Relaxed structures: Fm-3m NaCl(100) on I-42d MgSiAs2(001)

9 cells of NaCl(100) on 4 of MgSiAs2(001), with [01-1] along [100]; the film is strained by +0.2% and +0.2% in the plane and +0.2% along its normal. The learned potential PET-MAD placed the film on the substrate, for up to three pairs of terminations. DFT then relaxed up to 6 Å on each side of the interface, with the rest of the substrate held and the rest of the film rigid, and the same atoms of each slab alone.

The interface (72 As, 63 Cl, 36 Mg, 63 Na and 36 Si atoms), relaxed in r2SCAN+rVV10:
270
Lattice="11.8016 0 0 0 11.8016 0 0 0 57.6" pbc="T T F"
As 1.147 3.676 6.993
As 7.048 3.676 6.993
As 1.147 9.577 6.993
As 7.048 9.577 6.993
Mg 0.344 5.646 8.412
Mg 6.245 5.646 8.412
Mg 0.344 11.547 8.412
Mg 6.245 11.547 8.412
Si 2.47 3.303 8.69
Si 8.37 3.303 8.69
Si 2.47 9.204 8.69
Si 8.37 9.204 8.69
As 4.202 4.504 9.755
As 10.103 4.504 9.755
As 4.202 10.405 9.755
As 10.103 10.405 9.755
As 1.698 1.444 9.851
As 7.599 1.444 9.851
As 1.698 7.345 9.851
As 7.599 7.345 9.851
Mg 5.837 2.935 11.105
Mg 11.738 2.935 11.105
Mg 5.837 8.835 11.105
Mg 11.738 8.835 11.105
Si 2.97 0.004 11.222
Si 8.871 0.004 11.222
Si 2.97 5.905 11.222
Si 8.871 5.905 11.222
As 4.425 1.275 12.537
As 10.326 1.275 12.537
As 1.448 4.613 12.479
As 7.349 4.613 12.479
As 4.425 7.176 12.537
As 10.326 7.176 12.537
As 1.448 10.514 12.479
As 7.349 10.514 12.479
Si 0 0 13.838
Si 5.901 0 13.838
Mg 2.95 2.95 13.838
Mg 8.851 2.95 13.838
Si 0 5.901 13.838
Si 5.901 5.901 13.838
Mg 2.95 8.851 13.838
Mg 8.851 8.851 13.838
As 1.262 1.475 15.172
As 7.163 1.475 15.172
As 4.638 4.426 15.172
As 10.539 4.426 15.172
As 1.262 7.376 15.172
As 7.163 7.376 15.172
As 4.638 10.326 15.172
As 10.539 10.326 15.172
Mg 2.95 0 16.506
Mg 8.851 0 16.506
Si 0 2.95 16.506
Si 5.901 2.95 16.506
Mg 2.95 5.901 16.506
Mg 8.851 5.901 16.506
Si 0 8.851 16.506
Si 5.901 8.851 16.506
As 4.426 1.688 17.839
As 10.326 1.688 17.839
As 1.475 4.213 17.839
As 7.376 4.213 17.839
As 4.426 7.589 17.839
As 10.326 7.589 17.839
As 1.475 10.114 17.839
As 7.376 10.114 17.839
Mg 0 0 19.173
Mg 5.901 0 19.173
Si 2.95 2.95 19.173
Si 8.851 2.95 19.173
Mg 0 5.901 19.173
Mg 5.901 5.901 19.173
Si 2.95 8.851 19.173
Si 8.851 8.851 19.173
As 1.688 1.475 20.507
As 7.589 1.475 20.507
As 4.213 4.426 20.507
As 10.114 4.426 20.507
As 1.688 7.376 20.507
As 7.589 7.376 20.507
As 4.213 10.326 20.507
As 10.114 10.326 20.507
Si 2.95 0 21.84
Si 8.851 0 21.84
Mg 0 2.95 21.84
Mg 5.901 2.95 21.84
Si 2.95 5.901 21.84
Si 8.851 5.901 21.84
Mg 0 8.851 21.84
Mg 5.901 8.851 21.84
As 4.426 1.262 23.174
As 10.326 1.262 23.174
As 1.475 4.638 23.174
As 7.376 4.638 23.174
As 4.426 7.163 23.174
As 10.326 7.163 23.174
As 1.475 10.539 23.174
As 7.376 10.539 23.174
Si 0 0 24.508
Si 5.901 0 24.508
Mg 2.95 2.95 24.508
Mg 8.851 2.95 24.508
Si 0 5.901 24.508
Si 5.901 5.901 24.508
Mg 2.95 8.851 24.508
Mg 8.851 8.851 24.508
As 1.248 1.511 25.834
As 7.168 1.473 25.773
As 4.558 4.481 25.848
As 7.175 7.39 25.837
As 10.538 10.307 25.841
As 4.596 10.375 25.832
As 10.51 4.466 25.928
As 1.342 7.297 25.85
Si 5.843 2.918 27.024
Mg 8.868 0.058 27.122
Si 0.051 8.789 27.09
Si 5.897 8.912 27.11
Mg 2.93 0.091 27.21
Si 0.011 2.937 27.244
Mg 8.877 6.018 27.341
Mg 2.994 5.919 27.486
As 7.32 4.174 28.275
As 1.433 10.13 28.401
As 7.506 10.056 28.406
As 4.511 1.703 28.519
As 10.369 1.602 28.637
As 4.601 7.651 28.635
As 1.369 4.226 28.704
As 10.655 7.515 28.767
Si 9.042 3.334 29.482
Si 3.307 9.367 29.527
Si 3.436 3.509 29.574
Si 8.302 8.188 29.631
Mg 11.233 11.112 29.707
Mg 5.673 11.389 29.668
Mg 6.75 5.894 30.175
Mg 11.737 5.63 30.518
As 4.199 5.216 30.701
As 10.216 8.922 30.779
As 9.287 4.814 31.1
As 3.678 10.837 31.096
Cl 0.934 6.254 32.627
Na 3.317 4.364 33.583
Na 3.387 8.535 33.639
Cl 5.248 2.431 33.827
Cl 1.255 2.478 33.777
Na 10.963 4.353 33.822
Cl 5.239 6.48 33.84
Na 11.04 8.357 33.76
Cl 1.225 10.277 33.848
Cl 9.151 10.386 33.798
Na 3.244 0.496 33.859
Na 7.195 4.412 33.877
Na 7.184 0.513 34.026
Na 11.135 0.506 33.999
Cl 9.128 2.38 33.963
Cl 9.101 6.456 34.032
Na 7.209 8.414 34
Cl 5.32 10.371 34.083
Cl 3.221 4.475 36.532
Na 1.298 2.48 36.601
Na 5.206 2.474 36.618
Cl 11.155 4.462 36.62
Na 5.223 6.413 36.617
Cl 3.215 8.335 36.577
Cl 11.153 8.34 36.611
Na 1.294 10.325 36.632
Na 9.166 10.333 36.643
Cl 3.234 0.511 36.663
Cl 7.198 0.507 36.741
Cl 11.136 0.499 36.705
Na 9.152 2.475 36.691
Cl 7.171 4.432 36.678
Na 9.141 6.402 36.712
Cl 7.197 8.381 36.735
Na 5.209 10.336 36.738
Na 1.291 6.403 36.765
Na 3.254 0.504 39.453
Na 7.188 0.504 39.453
Na 11.121 0.504 39.453
Cl 1.287 2.47 39.453
Cl 5.221 2.47 39.453
Cl 9.155 2.47 39.453
Na 3.254 4.438 39.453
Na 7.188 4.438 39.453
Na 11.121 4.438 39.453
Cl 1.287 6.404 39.453
Cl 5.221 6.404 39.453
Cl 9.155 6.404 39.453
Na 3.254 8.371 39.453
Na 7.188 8.371 39.453
Na 11.121 8.371 39.453
Cl 1.287 10.338 39.453
Cl 5.221 10.338 39.453
Cl 9.155 10.338 39.453
Cl 3.254 0.504 42.233
Cl 7.188 0.504 42.233
Cl 11.121 0.504 42.233
Na 1.287 2.47 42.233
Na 5.221 2.47 42.233
Na 9.155 2.47 42.233
Cl 3.254 4.438 42.233
Cl 7.188 4.438 42.233
Cl 11.121 4.438 42.233
Na 1.287 6.404 42.233
Na 5.221 6.404 42.233
Na 9.155 6.404 42.233
Cl 3.254 8.371 42.233
Cl 7.188 8.371 42.233
Cl 11.121 8.371 42.233
Na 1.287 10.338 42.233
Na 5.221 10.338 42.233
Na 9.155 10.338 42.233
Na 3.254 0.504 45.013
Na 7.188 0.504 45.013
Na 11.121 0.504 45.013
Cl 1.287 2.47 45.013
Cl 5.221 2.47 45.013
Cl 9.155 2.47 45.013
Na 3.254 4.438 45.013
Na 7.188 4.438 45.013
Na 11.121 4.438 45.013
Cl 1.287 6.404 45.013
Cl 5.221 6.404 45.013
Cl 9.155 6.404 45.013
Na 3.254 8.371 45.013
Na 7.188 8.371 45.013
Na 11.121 8.371 45.013
Cl 1.287 10.338 45.013
Cl 5.221 10.338 45.013
Cl 9.155 10.338 45.013
Cl 3.256 0.503 47.78
Cl 7.19 0.503 47.78
Cl 11.124 0.503 47.78
Na 1.298 2.475 47.811
Na 5.232 2.475 47.811
Na 9.165 2.475 47.811
Cl 3.256 4.437 47.78
Cl 7.19 4.437 47.78
Cl 11.124 4.437 47.78
Na 1.298 6.409 47.811
Na 5.232 6.409 47.811
Na 9.165 6.409 47.811
Cl 3.256 8.371 47.78
Cl 7.19 8.371 47.78
Cl 11.124 8.371 47.78
Na 1.298 10.343 47.811
Na 5.232 10.343 47.811
Na 9.165 10.343 47.811
Na 3.257 0.503 50.519
Na 7.191 0.503 50.519
Na 11.125 0.503 50.519
Na 3.257 4.436 50.519
Na 7.191 4.436 50.519
Na 11.125 4.436 50.519
Na 3.257 8.37 50.519
Na 7.191 8.37 50.519
Na 11.125 8.37 50.519
Cl 1.29 2.468 50.624
Cl 5.223 2.468 50.624
Cl 9.157 2.468 50.624
Cl 1.29 6.402 50.624
Cl 5.223 6.402 50.624
Cl 9.157 6.402 50.624
Cl 1.29 10.336 50.624
Cl 5.223 10.336 50.624
Cl 9.157 10.336 50.624

The strained slab of Fm-3m NaCl(100) alone (63 Cl and 63 Na atoms), relaxed in r2SCAN+rVV10:
126
Lattice="11.8016 0 0 0 11.8016 0 0 0 30.24" pbc="T T F"
Cl 1.294 2.467 6.734
Cl 5.229 2.465 6.733
Cl 9.162 2.465 6.733
Cl 1.29 6.396 6.741
Cl 5.229 6.401 6.733
Cl 9.164 6.399 6.736
Cl 1.295 10.333 6.733
Cl 5.231 10.335 6.74
Cl 9.163 10.334 6.733
Na 3.261 0.499 6.84
Na 7.196 0.5 6.84
Na 11.131 0.5 6.839
Na 3.261 4.436 6.837
Na 7.196 4.434 6.838
Na 11.124 4.425 6.849
Na 3.256 8.362 6.834
Na 7.196 8.367 6.843
Na 11.129 8.371 6.843
Na 1.296 2.468 9.534
Na 5.228 2.468 9.533
Na 9.161 2.466 9.537
Na 1.297 6.402 9.533
Na 5.228 6.402 9.532
Na 9.162 6.401 9.535
Na 1.296 10.336 9.534
Na 5.227 10.334 9.533
Na 9.161 10.335 9.533
Cl 3.26 0.501 9.571
Cl 7.195 0.5 9.571
Cl 11.128 0.501 9.57
Cl 3.261 4.435 9.569
Cl 7.195 4.434 9.57
Cl 11.129 4.434 9.573
Cl 3.26 8.367 9.568
Cl 7.195 8.367 9.572
Cl 11.13 8.368 9.571
Na 3.26 0.503 12.336
Na 7.194 0.503 12.336
Na 11.128 0.503 12.336
Cl 1.293 2.47 12.336
Cl 5.227 2.47 12.336
Cl 9.161 2.47 12.336
Na 3.26 4.437 12.336
Na 7.194 4.437 12.336
Na 11.128 4.437 12.336
Cl 1.293 6.404 12.336
Cl 5.227 6.404 12.336
Cl 9.161 6.404 12.336
Na 3.26 8.37 12.336
Na 7.194 8.37 12.336
Na 11.128 8.37 12.336
Cl 1.293 10.337 12.336
Cl 5.227 10.337 12.336
Cl 9.161 10.337 12.336
Cl 3.26 0.503 15.116
Cl 7.194 0.503 15.116
Cl 11.128 0.503 15.116
Na 1.293 2.47 15.116
Na 5.227 2.47 15.116
Na 9.161 2.47 15.116
Cl 3.26 4.437 15.116
Cl 7.194 4.437 15.116
Cl 11.128 4.437 15.116
Na 1.293 6.404 15.116
Na 5.227 6.404 15.116
Na 9.161 6.404 15.116
Cl 3.26 8.37 15.116
Cl 7.194 8.37 15.116
Cl 11.128 8.37 15.116
Na 1.293 10.337 15.116
Na 5.227 10.337 15.116
Na 9.161 10.337 15.116
Na 3.26 0.503 17.896
Na 7.194 0.503 17.896
Na 11.128 0.503 17.896
Cl 1.293 2.47 17.896
Cl 5.227 2.47 17.896
Cl 9.161 2.47 17.896
Na 3.26 4.437 17.896
Na 7.194 4.437 17.896
Na 11.128 4.437 17.896
Cl 1.293 6.404 17.896
Cl 5.227 6.404 17.896
Cl 9.161 6.404 17.896
Na 3.26 8.37 17.896
Na 7.194 8.37 17.896
Na 11.128 8.37 17.896
Cl 1.293 10.337 17.896
Cl 5.227 10.337 17.896
Cl 9.161 10.337 17.896
Cl 3.263 0.502 20.663
Cl 7.196 0.502 20.663
Cl 11.13 0.502 20.663
Na 1.304 2.474 20.694
Na 5.238 2.474 20.694
Na 9.172 2.474 20.694
Cl 3.263 4.436 20.663
Cl 7.196 4.436 20.663
Cl 11.13 4.436 20.663
Na 1.304 6.408 20.694
Na 5.238 6.408 20.694
Na 9.172 6.408 20.694
Cl 3.263 8.37 20.663
Cl 7.196 8.37 20.663
Cl 11.13 8.37 20.663
Na 1.304 10.342 20.694
Na 5.238 10.342 20.694
Na 9.172 10.342 20.694
Na 3.264 0.502 23.402
Na 7.197 0.502 23.402
Na 11.131 0.502 23.402
Na 3.264 4.436 23.402
Na 7.197 4.436 23.402
Na 11.131 4.436 23.402
Na 3.264 8.37 23.402
Na 7.197 8.37 23.402
Na 11.131 8.37 23.402
Cl 1.296 2.467 23.507
Cl 5.23 2.467 23.507
Cl 9.164 2.467 23.507
Cl 1.296 6.401 23.507
Cl 5.23 6.401 23.507
Cl 9.164 6.401 23.507
Cl 1.296 10.335 23.507
Cl 5.23 10.335 23.507
Cl 9.164 10.335 23.507
